Relaxed crystal structures

ScI3 (P63/mmc), relaxed in r2SCAN+rVV10:
{"group": "P6_3/mmc", "cell": {"a": 10.434, "c": 3.796}, "sites": [["Sc", "2c", "1/3", "2/3", 0.25], ["I", "6h", 0.7886, 0.5772, 0.25]]}

CsHgScI6 (F-43m), relaxed in r2SCAN+rVV10:
{"group": "F-43m", "cell": {"a": 11.722}, "sites": [["Sc", "4a", 0, 0, 0], ["Hg", "4b", 0.5, 0.5, 0.5], ["Cs", "4c", 0.25, 0.25, 0.25], ["I", "24f", 0.2453, 0, 0]]}

CsHgScI6 (R3), relaxed in r2SCAN+rVV10:
{"group": "R3", "cell": {"a": 8.072, "c": 21.033}, "sites": [["Sc", "3a", 0, 0, 0], ["Hg", "3a", 0, 0, 0.4444], ["Cs", "3a", 0, 0, 0.2557], ["I", "9b", 0.0322, 0.2971, 0.1022], ["I", "9b", 0.8779, 0.6634, 0.9355]]}

HgScAsI2 (P3m1), relaxed in r2SCAN+rVV10:
{"group": "P3m1", "cell": {"a": 4.167, "c": 10.752}, "sites": [["Sc", "1a", 0, 0, 0], ["As", "1b", "1/3", "2/3", 0.1069], ["Hg", "1b", "1/3", "2/3", 0.3369], ["I", "1a", 0, 0, 0.4995], ["I", "1c", "2/3", "1/3", 0.8234]]}

HgScAsI2 (R3m), relaxed in r2SCAN+rVV10:
{"group": "R3m", "cell": {"a": 4.11, "c": 31.315}, "sites": [["Sc", "3a", 0, 0, 0], ["As", "3a", 0, 0, 0.3747], ["Hg", "3a", 0, 0, 0.7532], ["I", "3a", 0, 0, 0.8373], ["I", "3a", 0, 0, 0.6071]]}

ScGe2AsI2 (P3m1), relaxed in r2SCAN+rVV10:
{"group": "P3m1", "cell": {"a": 4.101, "c": 12.159}, "sites": [["Sc", "1a", 0, 0, 0], ["As", "1b", "1/3", "2/3", 0.1007], ["Ge", "1b", "1/3", "2/3", 0.2976], ["Ge", "1a", 0, 0, 0.3587], ["I", "1a", 0, 0, 0.5673], ["I", "1c", "2/3", "1/3", 0.8436]]}

CsHgScI6 (I-4), relaxed in r2SCAN+rVV10:
{"group": "I-4", "cell": {"a": 7.923, "c": 12.231}, "sites": [["Sc", "2a", 0, 0, 0], ["Hg", "2b", 0, 0, 0.5], ["Cs", "2c", 0, 0.5, 0.25], ["I", "4e", 0, 0, 0.2343], ["I", "8g", 0.1791, 0.3183, -0.0202]]}

Cs2AuScI6 (Fm-3m), relaxed in r2SCAN+rVV10:
{"group": "Fm-3m", "cell": {"a": 11.707}, "sites": [["Sc", "4a", 0, 0, 0], ["Au", "4b", 0.5, 0.5, 0.5], ["Cs", "8c", 0.25, 0.25, 0.25], ["I", "24e", 0.2464, 0, 0]]}

Rb2AuScI6 (Fm-3m), relaxed in r2SCAN+rVV10:
{"group": "Fm-3m", "cell": {"a": 11.66}, "sites": [["Sc", "4a", 0, 0, 0], ["Au", "4b", 0.5, 0.5, 0.5], ["Rb", "8c", 0.25, 0.25, 0.25], ["I", "24e", 0.2467, 0, 0]]}

Cs2AuScI6 (P4/mmm), relaxed in r2SCAN+rVV10:
{"group": "P4/mmm", "cell": {"a": 8.426, "c": 5.69}, "sites": [["Sc", "1a", 0, 0, 0], ["Au", "1c", 0.5, 0.5, 0], ["Cs", "2e", 0, 0.5, 0.5], ["I", "4j", 0.2403, 0.2403, 0], ["I", "1b", 0, 0, 0.5], ["I", "1d", 0.5, 0.5, 0.5]]}

CsHgScI6 (P2/m), relaxed in rev-vdW-DF2:
{"group": "P2/m", "cell": {"a": 8.22, "b": 5.983, "c": 8.044, "beta": 94.34}, "sites": [["Sc", "1a", 0, 0, 0], ["Hg", "1g", 0.5, 0, 0.5], ["Cs", "1e", 0.5, 0.5, 0], ["I", "1b", 0, 0.5, 0], ["I", "1h", 0.5, 0.5, 0.5], ["I", "2m", 0.1715, 0, 0.3258], ["I", "2m", 0.7156, 0, 0.1745]]}

K2AuScI6 (P4/mmm), relaxed in r2SCAN+rVV10:
{"group": "P4/mmm", "cell": {"a": 8.37, "c": 5.657}, "sites": [["Sc", "1a", 0, 0, 0], ["Au", "1c", 0.5, 0.5, 0], ["K", "2e", 0, 0.5, 0.5], ["I", "4j", 0.2413, 0.2413, 0], ["I", "1b", 0, 0, 0.5], ["I", "1d", 0.5, 0.5, 0.5]]}
